Relaxed surfaces of Ba6La3Ta3Cu6O25 (Pmmm)

Miller indices refer to the conventional cell with roughly a = 11.9 Å, b = 4.0 Å, c = 12.1 Å. A slab's termination, or an adsorbate's site, needn't be the most stable one. Unless it was free, the lattice is the bulk crystal's, which may come from another functional.

A (001) slab (12 Ba, 12 Cu, 6 La, 50 O and 6 Ta atoms), relaxed in r2SCAN with the first 30 atoms held:
86
Lattice="7.9076 0 0 3.9538 11.968 0 0 0 27.7458" pbc="T T F"
Ba 1.977 2.055 13.322
Ba 5.931 2.055 13.322
Ba 1.977 5.984 13.314
Ba 5.931 5.984 13.314
Ba 5.931 9.913 13.322
Ba 9.884 9.913 13.322
O 0 0 13.668
O 3.954 0 13.668
O 3.954 4.028 13.705
O 7.908 4.028 13.705
O 3.954 7.94 13.705
O 7.908 7.94 13.705
Ta 0 0 15.657
O 1.977 0 15.657
Ta 3.954 0 15.657
O 5.931 0 15.657
O 3.954 1.989 15.657
O 7.908 1.989 15.657
O 1.977 3.979 15.657
Ta 3.954 3.999 15.657
O 5.931 3.979 15.657
Ta 7.908 3.999 15.657
O 3.954 5.984 15.657
O 7.908 5.984 15.657
Ta 3.954 7.968 15.657
O 5.931 7.989 15.657
Ta 7.908 7.968 15.657
O 9.884 7.989 15.657
O 3.954 9.979 15.657
O 7.908 9.979 15.657
Cu 3.954 4.111 7.982
Cu 7.908 4.111 7.982
Cu 3.954 7.857 7.982
Cu 7.908 7.857 7.982
O 3.954 5.984 8.228
O 7.908 5.984 8.228
O 3.954 2.363 8.288
O 7.908 2.363 8.288
O 1.977 4.039 8.252
O 5.931 4.039 8.252
O 5.931 7.929 8.252
O 9.885 7.929 8.252
O 3.954 9.605 8.288
O 7.908 9.605 8.288
La 1.977 1.889 9.544
La 5.931 1.889 9.544
La 5.931 10.079 9.544
La 9.884 10.079 9.544
O 0 0 9.58
O 3.954 0 9.58
La 1.977 5.984 9.642
La 5.931 5.984 9.642
O 1.977 3.964 11.287
O 5.931 3.964 11.287
O 3.954 5.984 11.33
O 7.908 5.984 11.33
O 5.931 8.004 11.287
O 9.885 8.004 11.287
O 3.954 2.099 11.396
O 7.908 2.099 11.396
Cu 3.954 3.989 11.387
Cu 7.908 3.989 11.387
Cu 3.954 7.979 11.387
Cu 7.908 7.979 11.387
O 3.954 9.869 11.396
O 7.908 9.869 11.396
Cu 0 0 11.464
O 1.977 0 11.46
Cu 3.954 0 11.464
O 5.931 0 11.46
O 0 0 17.605
O 3.954 0 17.605
O 3.954 4.06 17.676
O 7.908 4.06 17.676
O 3.954 7.908 17.676
O 7.908 7.908 17.676
Ba 1.977 5.984 17.754
Ba 5.931 5.984 17.754
Ba 1.977 1.882 17.978
Ba 5.931 1.882 17.978
Ba 5.931 10.086 17.978
Ba 9.885 10.086 17.978
O 1.977 0 19.808
O 5.931 0 19.808
Cu 0 0 20.043
Cu 3.954 0 20.043

A (100) slab (12 Ba, 12 Cu, 6 La, 50 O and 6 Ta atoms), relaxed in r2SCAN with the first 28 atoms held:
86
Lattice="7.9076 0 0 -3.9538 12.0593 0 0 0 25.9286" pbc="T T F"
La -1.977 6.03 11.887
La 1.977 6.03 11.887
O 0 0 12.028
O 3.954 0 12.028
Ba 1.977 2.335 12.095
Ba 5.931 2.335 12.095
Ba -1.977 9.724 12.095
Ba 1.977 9.724 12.095
O 0 4.373 12.179
O 3.954 4.373 12.179
O 0 7.686 12.179
O 3.954 7.686 12.179
Ta 0 0 14.039
O 1.977 0 14.019
Ta 3.954 0 14.039
O 5.931 0 14.019
O 1.977 4.473 14.035
O 5.931 4.473 14.035
O -1.977 7.587 14.035
O 1.977 7.587 14.035
O 0 1.952 14.068
O 3.954 1.952 14.068
Cu 0 4.302 14.058
Cu 3.954 4.302 14.058
Cu 0 7.757 14.058
Cu 3.954 7.757 14.058
O 0 10.107 14.068
O 3.954 10.107 14.068
O 0 4.269 7.875
O 3.954 4.269 7.875
O 0 7.79 7.875
O 3.954 7.79 7.875
O 0 0 8.048
O 3.954 0 8.048
Ba 1.977 2.29 8.099
Ba 5.931 2.29 8.099
Ba -1.977 9.769 8.099
Ba 1.977 9.769 8.099
La -1.977 6.03 8.325
La 1.977 6.03 8.325
Ta 0 0 9.957
O 1.977 0 10.032
Ta 3.954 0 9.957
O 5.931 0 10.032
O 0 2.003 10.005
O 3.954 2.003 10.005
Cu 0 4.098 10
Cu 3.954 4.098 10
O 1.977 4.192 9.992
O 5.931 4.192 9.992
O 0 6.03 9.997
O 3.954 6.03 9.997
O -1.977 7.867 9.992
O 1.977 7.867 9.992
Cu 0 7.962 10
Cu 3.954 7.962 10
O 0 10.056 10.005
O 3.954 10.056 10.005
O 0 4.457 15.952
O 3.954 4.457 15.952
O 0 7.602 15.952
O 3.954 7.602 15.952
O 0 0 16.069
O 3.954 0 16.069
Ba 1.977 2.368 16.051
Ba 5.931 2.368 16.051
Ba -1.977 9.691 16.051
Ba 1.977 9.691 16.051
La -1.977 6.03 16.194
La 1.977 6.03 16.194
Ta 0 0 17.945
Ta 3.954 0 17.945
O 1.977 4.263 17.919
O 5.931 4.263 17.919
O -1.977 7.796 17.919
O 1.977 7.796 17.919
O 0 1.919 18.042
O 3.954 1.919 18.042
Cu 0 3.874 18.005
Cu 3.954 3.874 18.005
Cu 0 8.185 18.005
Cu 3.954 8.185 18.005
O 0 10.14 18.042
O 3.954 10.14 18.042
O 1.977 0 18.175
O 5.931 0 18.175
